Relaxed point defects in HgTeO3 (P-1)

Each is one defect in a periodic cell, named by the atoms that it adds and removes. Nearby atoms may have rearranged, and its site needn't be the most stable one. Unless it was free, the lattice is the bulk crystal's, which may come from another functional.

One O vacancy (Hg12O35Te12, charge +2), loosely relaxed in r2SCAN:
59
Lattice="-6.5432 7.3974 0.0158 -2.8302 -6.8369 -6.8677 -2.7693 -7.9538 6.9389" pbc="T T T"
Te -6.943 0.251 -5.169
Hg -6.514 -3.777 -5.117
O -5.392 -2 -4.89
Hg -3.716 -5.347 -4.484
O -9.017 -3.261 -4.39
O -2.847 -3.224 -4.405
O -6.045 -6.85 -3.269
O -6.543 0.485 -3.328
O -3.02 -7.632 -3.248
O -3.451 -0.469 -2.932
O -6.254 -3.567 -2.505
Hg -5.484 -1.427 -2.475
Hg -4.997 -8.786 -2.325
O -3.71 -4.833 -2.158
O -9.88 -4.82 -2.02
Hg -2.47 -3.124 -1.888
Hg -8.698 -3.073 -1.833
Te -8.35 -7.064 -1.693
Te -8.687 0.33 -1.689
O -7.368 -8.693 -1.411
O -1.412 -1.384 -1.251
O -7.695 -1.274 -1.324
Te -5.728 2.686 -1.261
Te -5.431 -4.646 -1.195
Te -5.075 -12.053 -1.137
O -9.958 -7.699 -0.906
O -3.681 -7.615 -0.66
O -4.718 -3.189 -0.241
O -4.985 4.045 -0.212
O -4.4 -10.666 -0.066
O -6.973 -11.429 0.117
O -7.562 3.29 0.073
O -7.319 -3.97 0.172
O -8.068 -7.02 1.138
O -2.107 0.292 1.066
Te -6.394 -10.039 1.244
Te -6.702 -2.551 1.244
Te -7 4.703 1.192
O -8.476 0.433 1.279
Te -3.602 -7.73 1.495
O -4.694 1.235 1.484
O -10.688 -6.066 1.612
O -4.576 -6.094 1.606
Te -3.693 -0.371 1.829
Hg -3.437 -4.313 1.858
Hg -9.639 -4.239 1.898
O -2.205 -2.605 2.014
O -8.434 -2.481 2.155
Hg -6.919 -5.774 2.447
O -5.87 -3.693 2.492
Hg -6.96 1.464 2.468
O -6.164 -0.592 3.443
O -3.434 -7.667 3.641
O -9.272 -4.113 4.401
O -2.971 -4.079 4.412
Hg -8.277 -2.044 4.525
O -6.753 -5.375 4.697
Te -4.814 -7.706 4.991
Hg -5.556 -3.651 5.048

One Hg vacancy (Hg11O36Te12, charge -2), loosely relaxed in r2SCAN:
59
Lattice="-6.5432 7.3974 0.0158 -2.8302 -6.8369 -6.8677 -2.7693 -7.9538 6.9389" pbc="T T T"
Hg -6.302 -3.867 -5.041
O -5.241 -2.064 -4.722
O -9.15 -3.278 -4.283
O -9.33 -0.466 -3.504
O -6.102 -6.841 -3.354
O -6.429 0.571 -3.411
O -6.205 -3.624 -2.465
Hg -5.393 -1.432 -2.454
Hg -5.099 -8.814 -2.359
O -9.941 -4.899 -2.008
O -3.663 -4.842 -2.027
Hg -2.554 -3.07 -1.891
Te -8.728 0.21 -1.891
Te -8.396 -7.085 -1.755
Hg -8.737 -3.155 -1.781
Te -2.569 0.359 -1.619
O -7.411 -8.722 -1.517
O -1.542 -1.265 -1.517
O -7.696 -1.352 -1.403
Te -5.385 -4.776 -1.219
Te -5.154 -12.109 -1.095
Te -5.825 2.733 -1.074
O -3.755 -7.728 -0.984
O -4.201 -0.353 -0.987
O -9.946 -7.766 -0.907
O -4.411 -10.687 -0.115
O -4.843 -3.384 -0.057
O -5.072 4.07 0.004
O -6.943 -11.397 0.204
O -7.444 -4.075 0.225
O -7.656 3.426 0.177
O -2.297 0.336 0.834
O -8.351 0.364 0.99
O -7.997 -7.132 1.051
Te -6.276 -9.977 1.277
Te -6.713 -2.697 1.256
Te -7.002 4.786 1.34
O -10.59 -6.061 1.45
O -4.399 -6.075 1.506
O -4.764 1.34 1.547
Te -9.672 -7.685 1.728
Te -3.78 -0.322 1.726
Te -3.385 -7.69 1.759
Hg -3.365 -4.297 1.854
Hg -9.633 -4.283 1.978
O -2.251 -2.533 2.126
O -8.445 -2.52 2.198
Hg -7.101 1.444 2.443
Hg -6.755 -5.979 2.475
O -5.322 -10.875 2.573
O -5.969 -3.842 2.566
O -6.237 -0.614 3.409
O -5.871 -7.876 3.508
O -2.808 -7.309 3.501
O -3.073 -4.171 4.434
O -9.301 -4.078 4.542
Hg -8.518 -1.906 4.559
O -6.844 -5.384 4.954
Hg -5.647 -3.669 5.144

One Hg vacancy (Hg11O36Te12, charge -1, atomic moments summing to 0.9 μB), loosely relaxed in r2SCAN:
59
Lattice="-6.5432 7.3974 0.0158 -2.8302 -6.8369 -6.8677 -2.7693 -7.9538 6.9389" pbc="T T T"
Hg -6.331 -3.834 -5.018
O -5.221 -2.064 -4.689
O -9.192 -3.281 -4.294
O -5.996 -6.79 -3.485
O -9.359 -0.487 -3.494
O -6.431 0.569 -3.411
O -6.23 -3.656 -2.462
Hg -5.076 -8.815 -2.39
Hg -5.479 -1.45 -2.449
O -9.948 -4.896 -1.987
O -3.665 -4.867 -2.049
Hg -2.514 -3.118 -1.887
Te -8.749 0.211 -1.888
Te -8.381 -7.073 -1.75
Hg -8.746 -3.157 -1.776
O -7.385 -8.707 -1.561
O -1.547 -1.265 -1.488
Te -2.647 0.288 -1.527
O -7.715 -1.358 -1.394
Te -5.381 -4.797 -1.223
Te -5.155 -12.113 -1.081
O -3.771 -7.728 -0.976
Te -5.803 2.734 -1.05
O -9.926 -7.772 -0.926
O -4.273 -0.429 -0.94
O -4.429 -10.7 -0.074
O -4.835 -3.399 -0.072
O -5.055 4.077 0.023
O -7.661 3.463 0.133
O -7.435 -4.099 0.239
O -6.936 -11.412 0.251
O -2.356 0.375 0.683
O -8.357 0.381 0.968
O -7.981 -7.147 1.059
Te -6.264 -9.974 1.295
Te -6.706 -2.709 1.251
Te -7.016 4.801 1.336
O -10.577 -6.055 1.437
O -4.406 -6.083 1.533
O -4.785 1.369 1.507
Te -9.667 -7.683 1.727
Te -3.378 -7.697 1.738
Te -3.847 -0.299 1.685
Hg -3.379 -4.294 1.863
Hg -9.616 -4.28 1.964
O -2.28 -2.509 2.093
O -8.436 -2.512 2.181
Hg -6.766 -5.946 2.452
Hg -7.14 1.452 2.457
O -5.278 -10.806 2.626
O -5.965 -3.84 2.583
O -6.173 -0.575 3.384
O -2.781 -7.321 3.482
O -5.893 -7.841 3.578
O -3.073 -4.17 4.451
O -9.226 -4.08 4.536
Hg -8.498 -1.898 4.524
O -6.766 -5.444 5.042
Hg -5.607 -3.677 5.156

One Te vacancy (Hg12O36Te11, charge -4), loosely relaxed in r2SCAN:
59
Lattice="-6.5432 7.3974 0.0158 -2.8302 -6.8369 -6.8677 -2.7693 -7.9538 6.9389" pbc="T T T"
O -5.454 -1.828 -5.059
Te -6.889 0.327 -5.017
Hg -6.6 -3.734 -4.823
Hg -3.876 -5.498 -4.256
O -9.123 -3.278 -4.326
O -6.044 -6.905 -3.391
O -9.044 -0.298 -3.38
O -6.22 0.829 -3.368
O -6.314 -3.526 -2.659
Hg -4.94 -8.842 -2.362
O -3.083 -5.153 -2.348
O -9.874 -4.95 -2.074
Hg -2.355 -3.272 -2.014
Hg -5.237 -1.92 -2.003
Hg -8.474 -3.289 -1.78
Te -8.346 -7.068 -1.673
O -1.494 -1.419 -1.558
Te -8.62 0.279 -1.647
O -7.368 -8.706 -1.458
Te -5.09 -12.062 -1.204
O -7.685 -1.373 -1.16
Te -5.646 2.496 -1.204
O -4.057 -0.418 -1.106
O -3.76 -7.657 -0.984
O -9.94 -7.811 -0.932
O -4.321 -10.676 -0.231
O -6.959 -11.331 -0.003
O -5.019 3.867 -0.041
O -7.67 3.252 0.177
O -5.05 -2.936 0.353
O -7.655 -4.002 0.473
O -8.089 -7.047 1.003
O -2.146 0.437 1.017
Te -6.476 -9.904 1.173
Te -6.682 -2.593 1.229
O -8.518 0.403 1.189
Te -6.958 4.663 1.174
O -4.772 1.243 1.445
O -10.672 -6.026 1.552
O -4.529 -5.981 1.646
Hg -3.466 -4.188 1.655
Te -3.743 -0.35 1.703
Te -3.582 -7.695 1.892
Hg -9.801 -4.152 1.992
O -2.173 -2.487 1.982
Hg -6.834 -5.796 2.259
O -8.975 -2.261 2.418
Hg -7.118 1.427 2.448
O -5.79 -11.07 2.451
O -6.196 -3.697 2.726
O -5.777 -8.058 3.301
O -6.096 -0.565 3.442
O -3.121 -7.272 3.672
O -2.924 -4.106 4.288
O -9.132 -4.242 4.524
Hg -8.328 -1.934 4.451
O -6.678 -5.523 4.881
Te -5.207 -7.724 5.037
Hg -5.622 -3.666 5.1

One Te vacancy (Hg12O36Te11, charge -3, atomic moments summing to 0.9 μB), loosely relaxed in r2SCAN:
59
Lattice="-6.5432 7.3974 0.0158 -2.8302 -6.8369 -6.8677 -2.7693 -7.9538 6.9389" pbc="T T T"
O -5.417 -1.889 -4.995
Te -6.92 0.334 -4.986
Hg -6.595 -3.68 -4.943
O -2.977 -3.158 -4.457
Hg -3.821 -5.483 -4.317
O -9.145 -3.246 -4.321
O -9.091 -0.227 -3.462
O -5.975 -6.9 -3.369
O -6.317 0.829 -3.306
O -6.473 -3.422 -2.705
Hg -5.008 -8.864 -2.366
O -3.092 -5.18 -2.315
O -9.859 -4.945 -2.064
Hg -2.348 -3.29 -1.972
Hg -5.273 -1.903 -1.987
Hg -8.568 -3.235 -1.712
Te -8.692 0.316 -1.719
Te -8.343 -7.08 -1.639
O -1.5 -1.431 -1.549
O -7.373 -8.727 -1.419
O -7.704 -1.343 -1.266
Te -5.088 -12.084 -1.205
Te -5.636 2.492 -1.221
O -4.07 -0.42 -1.106
O -3.781 -7.679 -1.019
O -9.943 -7.805 -0.904
O -4.313 -10.674 -0.248
O -4.985 3.861 -0.067
O -6.936 -11.357 0.031
O -7.664 3.25 0.175
O -5.041 -2.926 0.319
O -7.638 -3.982 0.45
O -2.158 0.437 1
O -8.089 -7.072 1.07
Te -6.437 -9.941 1.205
Te -6.661 -2.589 1.234
O -8.492 0.407 1.174
Te -6.996 4.679 1.179
O -10.677 -6.015 1.553
O -4.51 -6.009 1.632
Hg -3.479 -4.201 1.626
O -4.744 1.291 1.557
Te -3.731 -0.331 1.744
Te -3.545 -7.706 1.889
Hg -9.754 -4.161 2.003
O -2.215 -2.477 1.961
Hg -6.798 -5.806 2.241
O -8.888 -2.286 2.408
Hg -7.107 1.436 2.458
O -6.145 -3.708 2.698
O -5.775 -8.085 3.293
O -6.07 -0.568 3.47
O -3.088 -7.286 3.667
O -2.938 -4.136 4.291
O -9.135 -4.237 4.525
Hg -8.318 -1.94 4.47
O -6.677 -5.533 4.844
Te -5.218 -7.744 5.031
Hg -5.611 -3.685 5.087

One interstitial O atom (Hg12O37Te12, charge -2), loosely relaxed in r2SCAN:
61
Lattice="-6.5432 7.3974 0.0158 -2.8302 -6.8369 -6.8677 -2.7693 -7.9538 6.9389" pbc="T T T"
O -5.405 -1.903 -4.841
Hg -6.563 -3.708 -4.548
Hg -3.768 -5.472 -4.306
O -9.05 -3.253 -4.306
O -5.946 -6.96 -3.363
O -9.131 -0.13 -3.427
O -6.247 0.761 -3.405
O -7.154 -4.497 -2.432
Hg -5.07 -8.846 -2.32
O -4.985 -3.178 -2.321
Hg -5.531 -1.066 -2.323
O -3.295 -5.194 -2.156
O -10.04 -4.883 -2.046
Hg -2.51 -3.234 -1.896
Hg -8.898 -3.051 -1.736
Te -8.724 0.388 -1.668
Te -8.404 -7.081 -1.619
Te -2.42 0.246 -1.648
O -7.41 -8.71 -1.367
O -1.507 -1.431 -1.415
O -7.732 -1.333 -1.367
Te -5.696 -4.52 -1.184
Te -5.206 -12.146 -1.138
Te -5.697 2.614 -1.083
O -3.747 -7.744 -0.924
O -9.993 -7.76 -0.82
O -3.995 -0.301 -0.78
O -4.462 -10.75 -0.12
O -5.034 4.004 -0.004
O -7.312 -3.955 0.144
O -7.042 -11.439 0.197
O -7.597 3.293 0.187
O -4.926 -3.294 0.281
O -8.079 -6.986 1.048
O -2.084 0.338 1.029
O -8.408 0.386 1.175
Te -6.957 4.712 1.248
Te -6.428 -10.026 1.287
Te -6.592 -2.639 1.342
O -10.672 -6.042 1.576
O -4.689 1.279 1.589
O -4.44 -6.141 1.748
Te -3.711 -0.357 1.73
Te -9.675 -7.658 1.806
Hg -3.347 -4.352 1.838
Te -3.42 -7.773 1.883
Hg -9.649 -4.251 1.933
O -2.165 -2.607 2.097
O -8.484 -2.541 2.144
O -5.613 -11.155 2.535
Hg -6.971 1.389 2.502
Hg -6.764 -6.024 2.57
O -6.076 -3.845 2.694
O -6.185 -0.656 3.523
O -5.891 -8.057 3.575
O -2.899 -7.512 3.667
O -3.126 -4.157 4.431
O -9.146 -4.193 4.521
Hg -8.427 -2.054 4.61
O -6.712 -5.48 4.981
Hg -5.612 -3.671 5.166

One interstitial O atom (Hg12O37Te12, charge -1, atomic moments summing to 0.9 μB), loosely relaxed in r2SCAN:
61
Lattice="-6.5432 7.3974 0.0158 -2.8302 -6.8369 -6.8677 -2.7693 -7.9538 6.9389" pbc="T T T"
Te -6.933 0.217 -5.092
Hg -6.563 -3.733 -4.77
O -5.368 -1.968 -4.74
Hg -3.705 -5.463 -4.257
O -9.163 -3.298 -4.29
O -9.168 -0.373 -3.517
O -6.003 -6.921 -3.266
O -6.435 0.581 -3.285
O -7.001 -4.175 -2.38
O -4.595 -3.431 -2.366
Hg -5.149 -8.882 -2.284
Hg -5.361 -1.261 -2.35
O -2.792 -5.376 -2.202
O -10.062 -4.938 -2.03
Hg -2.414 -3.114 -1.872
Te -8.677 0.199 -1.815
Hg -8.916 -3.112 -1.684
Te -8.412 -7.084 -1.61
O -7.607 -1.406 -1.386
O -1.398 -1.226 -1.44
O -7.441 -8.723 -1.332
Te -5.227 -12.173 -1.133
Te -5.632 -4.514 -1.147
Te -5.813 2.665 -1.082
O -3.689 -7.846 -0.979
O -9.991 -7.751 -0.806
O -3.972 -0.321 -0.789
O -4.477 -10.764 -0.128
O -5.1 4.005 0.028
O -7.065 -11.438 0.24
O -5.025 -3.17 0.158
O -7.695 3.408 0.157
O -7.35 -4.048 0.252
O -8.399 0.405 0.975
O -2.136 0.434 1.129
O -8.08 -7.044 1.172
Te -6.4 -10.039 1.308
Te -7.005 4.749 1.31
Te -6.682 -2.639 1.361
O -10.688 -6.114 1.63
O -4.45 -6.07 1.553
Te -3.424 -7.687 1.742
O -4.753 1.289 1.665
Te -3.733 -0.328 1.818
Hg -3.401 -4.289 1.852
Hg -9.666 -4.314 1.978
O -2.24 -2.551 2.134
O -8.528 -2.569 2.19
O -5.531 -11.148 2.538
Hg -7.093 1.363 2.498
Hg -6.769 -5.953 2.552
O -6.017 -3.815 2.685
O -2.817 -7.327 3.481
O -6.197 -0.66 3.536
O -5.894 -7.963 3.569
O -3.163 -4.185 4.446
O -9.251 -4.116 4.545
Hg -8.467 -1.918 4.555
O -6.83 -5.432 4.973
Hg -5.686 -3.661 5.205
Te -5.219 -7.593 5.292

One interstitial Hg atom (Hg13O36Te12, charge +2), loosely relaxed in r2SCAN:
61
Lattice="-6.5432 7.3974 0.0158 -2.8302 -6.8369 -6.8677 -2.7693 -7.9538 6.9389" pbc="T T T"
Hg -6.509 -3.706 -5.058
Hg -3.737 -5.305 -4.663
O -5.335 -1.944 -4.697
O -9.105 -3.238 -4.411
O -9.247 -0.024 -3.864
O -6.602 0.606 -3.467
O -6.044 -6.814 -3.234
O -6.144 -3.692 -2.503
Hg -5.211 -1.416 -2.502
Hg -5.09 -8.9 -2.429
O -3.66 -4.856 -2.225
Te -8.461 0.373 -2.232
Hg -8.453 -3.242 -2.096
O -9.847 -4.859 -2.018
Hg -2.563 -3.094 -1.836
O -7.563 -1.27 -1.763
Te -8.253 -7.061 -1.732
O -7.343 -8.731 -1.426
O -3.556 -7.746 -1.339
Te -5.367 -4.882 -1.263
Te -2.489 0.302 -1.337
Te -5.019 -12.14 -1.167
O -1.565 -1.375 -1.152
Te -5.761 2.722 -1.205
O -9.878 -7.644 -0.928
O -4.207 -0.366 -0.912
O -4.994 4.065 -0.158
O -4.507 -10.641 -0.08
O -4.69 -3.519 -0.099
O -7.207 -4.186 0.042
O -7.604 3.331 0.08
Hg -9.262 -1.589 0.187
O -7.144 -11.407 0.254
O -8.037 -7.058 1.107
Te -6.468 -2.799 1.091
O -2.303 0.281 1.08
Te -7.078 4.774 1.194
Te -6.372 -10.033 1.257
O -10.665 -6.06 1.389
Te -9.729 -7.72 1.618
O -8.68 0.309 1.616
O -4.795 1.347 1.598
Hg -9.547 -4.38 1.909
Hg -3.378 -4.41 1.884
O -8.357 -2.628 1.879
Te -3.919 -0.325 1.927
O -4.612 -6.123 1.975
O -2.263 -2.608 2.032
Hg -7.104 1.51 2.327
O -5.581 -11.193 2.517
O -5.878 -3.81 2.529
Te -3.732 -7.678 2.578
Hg -6.911 -5.974 2.582
O -5.975 -0.563 3.38
O -5.583 -7.969 3.712
O -2.947 -7.297 4.225
O -3.01 -4.199 4.41
O -9.237 -4.018 4.439
O -6.79 -5.399 4.791
Hg -8.413 -2.037 4.841
Hg -5.554 -3.682 5.046

One interstitial Hg atom (Hg13O36Te12, charge +3, atomic moments summing to 0.9 μB), loosely relaxed in r2SCAN:
61
Lattice="-6.5432 7.3974 0.0158 -2.8302 -6.8369 -6.8677 -2.7693 -7.9538 6.9389" pbc="T T T"
Hg -6.5 -3.733 -5.056
O -5.326 -1.972 -4.726
Hg -3.734 -5.324 -4.645
O -9.078 -3.224 -4.397
O -9.285 -0.006 -3.843
O -6.612 0.588 -3.485
O -6.036 -6.821 -3.273
Hg -5.067 -8.891 -2.456
O -6.16 -3.678 -2.508
Hg -5.24 -1.44 -2.529
O -3.665 -4.839 -2.197
Te -8.46 0.39 -2.227
Hg -8.48 -3.23 -2.063
O -9.835 -4.88 -2.006
Te -8.232 -7.085 -1.753
Hg -2.55 -3.097 -1.827
O -7.587 -1.263 -1.748
O -7.329 -8.757 -1.464
O -3.566 -7.726 -1.315
Te -5.388 -4.862 -1.264
Te -2.483 0.284 -1.271
Te -5.013 -12.145 -1.182
Te -5.754 2.689 -1.196
O -1.554 -1.383 -1.138
O -9.866 -7.662 -0.962
O -4.214 -0.387 -0.956
O -4.97 4.024 -0.152
O -4.52 -10.641 -0.099
O -4.727 -3.499 -0.082
O -7.244 -4.165 0.041
O -7.578 3.316 0.097
O -7.107 -11.454 0.227
Hg -9.314 -1.536 0.221
O -2.32 0.284 1.039
O -8.032 -7.079 1.102
Te -6.496 -2.786 1.09
Te -6.363 -10.056 1.232
Te -7.045 4.774 1.194
O -10.672 -6.074 1.353
Te -9.733 -7.728 1.595
O -4.796 1.332 1.563
O -8.697 0.363 1.688
Hg -9.587 -4.38 1.913
Hg -3.399 -4.339 1.863
O -8.423 -2.597 1.865
Te -3.938 -0.344 1.908
O -4.627 -6.076 2.008
O -2.239 -2.573 2.019
Hg -7.047 1.516 2.339
O -5.57 -11.199 2.509
O -5.937 -3.794 2.534
Hg -6.964 -5.952 2.577
Te -3.724 -7.575 2.678
O -5.962 -0.567 3.352
O -5.496 -7.967 3.709
O -2.914 -7.262 4.329
O -2.983 -4.22 4.371
O -9.224 -4.035 4.444
O -6.781 -5.432 4.781
Hg -8.344 -2.105 4.849
Hg -5.546 -3.709 5.031

One interstitial Hg atom (Hg13O36Te12, charge +1, atomic moments summing to 0.8 μB), loosely relaxed in r2SCAN:
61
Lattice="-6.5432 7.3974 0.0158 -2.8302 -6.8369 -6.8677 -2.7693 -7.9538 6.9389" pbc="T T T"
Hg -6.545 -3.709 -5.006
Hg -3.76 -5.25 -4.715
O -5.354 -1.961 -4.67
O -9.106 -3.255 -4.367
O -9.236 0.149 -3.982
O -6.547 0.837 -3.568
O -6.048 -6.804 -3.258
Hg -5.252 -1.328 -2.536
Hg -5.035 -8.933 -2.375
O -6.255 -3.666 -2.4
O -6.583 3.831 -2.413
Te -8.553 0.511 -2.284
O -3.748 -4.786 -2.23
Hg -8.5 -3.21 -2.067
O -9.878 -4.917 -1.999
O -7.58 -1.123 -2.017
Hg -2.597 -3.083 -1.804
Te -8.247 -7.099 -1.733
O -7.318 -8.758 -1.448
O -3.616 -7.586 -1.438
Te -2.476 0.293 -1.404
Te -5.042 -12.175 -1.155
Te -5.397 -4.834 -1.188
O -1.554 -1.376 -1.188
Te -5.789 2.643 -1.175
O -9.859 -7.742 -0.952
O -4.193 -0.357 -0.945
O -4.575 -10.676 -0.06
O -4.699 -3.481 -0.059
O -5.038 4.003 -0.124
Hg -9.059 -1.641 0.077
O -7.657 3.275 0.154
O -7.207 -11.408 0.272
O -7.222 -4.223 0.31
O -7.967 -7.097 1.029
O -2.311 0.31 1.033
Te -6.39 -10.036 1.244
O -10.583 -5.955 1.201
Te -7.072 4.73 1.204
Te -6.516 -2.798 1.318
O -8.633 0.215 1.529
Te -9.697 -7.623 1.575
O -4.811 1.334 1.591
O -4.557 -6.176 1.88
Hg -3.359 -4.415 1.903
Te -3.893 -0.326 1.906
Hg -9.522 -4.327 1.978
O -2.243 -2.597 2.071
O -8.22 -2.717 2.371
Hg -7.105 1.45 2.37
O -5.599 -11.186 2.515
Te -3.708 -7.76 2.457
Hg -6.859 -5.978 2.537
O -5.705 -3.846 2.631
O -5.985 -0.599 3.376
O -5.589 -7.981 3.654
O -2.944 -7.361 4.112
O -3.003 -4.206 4.412
Hg -8.36 -2.114 4.721
O -6.835 -5.427 4.797
Hg -5.578 -3.712 5.092

One interstitial Te atom (Hg12O36Te13, charge +4), loosely relaxed in r2SCAN:
61
Lattice="-6.5432 7.3974 0.0158 -2.8302 -6.8369 -6.8677 -2.7693 -7.9538 6.9389" pbc="T T T"
Hg -6.676 -3.763 -4.912
O -5.426 -2 -4.767
Hg -3.775 -5.42 -4.495
O -2.946 -3.297 -4.371
O -9.13 -3.207 -4.364
O -9.44 -0.125 -3.616
O -6.667 0.417 -3.366
O -5.956 -6.885 -3.268
O -6.266 -3.626 -2.511
Hg -5.379 -1.524 -2.387
Hg -5.058 -8.88 -2.339
Te -8.341 0.379 -2.181
O -9.887 -4.923 -2.133
O -3.781 -4.905 -2.138
Hg -8.741 -3.105 -1.915
Te -8.182 -7.093 -1.487
Hg -2.695 -3.227 -1.479
O -7.698 -1.297 -1.544
O -1.766 -1.21 -1.385
Te -5.061 -12.182 -1.193
O -7.266 -8.758 -1.238
Te -5.515 -4.82 -1.248
Te -2.826 0.684 -1.185
Te -5.814 2.824 -1.111
O -3.618 -7.615 -1.033
O -4.42 -0.203 -0.894
O -9.78 -7.659 -0.67
O -4.403 -10.737 -0.201
O -4.809 -3.407 -0.168
O -4.924 4.073 -0.058
O -7.333 -4.116 0.046
O -7.576 3.553 0.042
O -7.085 -11.542 0.19
O -8.263 0.577 0.845
Te -3.399 -7.616 0.852
O -2.447 0.319 0.964
Te -6.659 -2.708 1.094
O -7.981 -7.143 1.242
O -4.42 -6.063 1.249
Te -6.491 -10.13 1.27
Te -7.017 4.88 1.323
O -10.654 -6.092 1.541
Te -9.726 -7.766 1.604
Hg -9.565 -4.331 1.777
O -4.914 1.227 1.785
Hg -3.375 -4.323 1.856
O -8.424 -2.566 1.93
Te -3.945 -0.396 1.953
O -2.255 -2.531 2.077
Hg -6.797 -5.828 2.412
O -5.94 -3.811 2.493
Hg -7.188 1.338 2.565
Te -4.127 -8.957 3.647
O -5.659 -7.78 3.71
O -6.073 -0.746 3.685
O -2.802 -7.685 3.859
O -3.045 -4.221 4.369
O -9.058 -3.926 4.443
Hg -7.731 -2.15 4.371
O -6.742 -5.526 4.929
Hg -5.427 -3.775 5.125

O in place of one Hg atom (Hg11O37Te12, charge +2), loosely relaxed in r2SCAN:
60
Lattice="-6.5432 7.3974 0.0158 -2.8302 -6.8369 -6.8677 -2.7693 -7.9538 6.9389" pbc="T T T"
Hg -6.504 -3.822 -4.981
O -5.342 -2.069 -4.763
Hg -3.661 -5.442 -4.726
O -2.883 -3.432 -4.388
O -8.973 -3.21 -4.352
O -9.361 0.011 -3.578
O -6.332 0.656 -3.539
O -6.067 -6.925 -3.347
Hg -5.447 -1.327 -2.484
O -6.243 -3.539 -2.42
Hg -5.124 -8.847 -2.279
O -9.889 -4.826 -2.129
Hg -8.874 -2.984 -1.875
Te -8.372 -7.155 -1.806
O -2.51 -2.717 -1.833
Te -8.776 0.366 -1.833
O -7.788 -1.23 -1.526
O -7.424 -8.764 -1.447
Te -5.065 -12.168 -1.199
O -2.927 -3.727 -1.19
O -1.84 -1.818 -1.108
Te -5.806 2.666 -1.126
O -9.985 -7.683 -0.965
O -3.838 -7.564 -1.04
O -4.254 -0.256 -0.968
Te -5.795 -4.563 -0.94
O -4.795 3.953 -0.233
O -4.405 -10.797 -0.098
O -4.794 -3.27 -0.029
O -7.323 3.217 0.132
O -7.031 -11.505 0.164
O -7.321 -3.981 0.151
O -8.032 -7.057 0.9
O -2.189 0.211 0.962
O -8.444 0.394 1.091
Te -6.949 4.741 1.249
Te -6.368 -10.161 1.301
O -10.639 -6.102 1.384
Te -6.741 -2.533 1.443
Te -9.642 -7.717 1.644
O -4.758 1.246 1.57
O -4.473 -6.085 1.712
Te -3.468 -7.729 1.846
Te -3.781 -0.406 1.755
Hg -3.332 -4.371 1.876
Hg -9.692 -4.33 2.002
O -2.15 -2.658 2.001
O -8.533 -2.534 2.084
Hg -6.857 -6.009 2.4
Hg -7.045 1.413 2.415
O -6.058 -3.811 2.606
O -6.195 -0.774 3.338
O -5.91 -8.075 3.451
O -2.901 -7.512 3.622
O -9.065 -4.121 4.416
O -3.009 -4.139 4.41
Hg -8.465 -2.017 4.61
O -6.527 -5.713 4.773
Hg -5.541 -3.787 5.108
Te -5.535 -7.423 5.15

O in place of one Hg atom (Hg11O37Te12, charge -2), loosely relaxed in r2SCAN:
60
Lattice="-6.5432 7.3974 0.0158 -2.8302 -6.8369 -6.8677 -2.7693 -7.9538 6.9389" pbc="T T T"
Hg -6.055 -3.954 -5.186
Te -6.966 0.271 -5.128
O -5.25 -1.986 -4.728
O -9.155 -3.331 -4.248
O -9.335 -0.528 -3.372
O -6.48 0.533 -3.333
O -6.071 -6.906 -3.139
O -6.129 -3.645 -2.507
Hg -5.363 -1.464 -2.383
O -6.548 3.94 -2.342
Hg -5.025 -8.872 -2.184
O -9.924 -4.95 -1.965
O -3.57 -4.795 -1.982
Hg -2.516 -2.978 -1.852
Hg -8.685 -3.196 -1.802
Te -8.643 0.195 -1.812
Te -8.388 -7.049 -1.618
O -1.539 -1.123 -1.604
O -7.428 -8.708 -1.402
O -7.649 -1.392 -1.329
Te -5.312 -4.768 -1.228
Te -5.826 2.766 -1.055
Te -5.125 -12.055 -0.985
O -4.132 -0.259 -1.044
O -9.986 -7.76 -0.915
O -3.687 -7.682 -0.87
O -4.263 -10.632 -0.126
O -4.848 -3.345 -0.065
O -5.025 4.031 0.072
O -6.838 -11.203 0.229
O -7.435 -4.128 0.247
O -7.655 3.487 0.202
O -2.118 1.011 0.359
O -8.255 0.365 0.933
O -8.092 -7.11 1.084
Te -6.706 -2.722 1.23
O -2.141 -0.168 1.182
Te -6.272 -9.771 1.378
O -4.34 -6.059 1.415
Te -7.002 4.787 1.426
Te -3.325 -7.68 1.633
O -10.653 -6.046 1.585
O -4.629 1.247 1.661
Hg -3.348 -4.307 1.921
Hg -9.65 -4.268 2.026
Te -3.913 -0.461 2.034
O -2.242 -2.559 2.231
O -8.414 -2.538 2.207
Hg -6.736 -5.938 2.4
O -5.927 -3.845 2.549
Hg -7.12 1.424 2.512
O -5.332 -10.77 2.61
O -5.977 -7.897 3.327
O -2.754 -7.265 3.391
O -6.061 -0.545 3.457
O -3.023 -4.151 4.496
Hg -8.562 -1.826 4.524
O -6.879 -5.318 4.916
Te -5.345 -7.467 5.124
Hg -5.676 -3.625 5.181
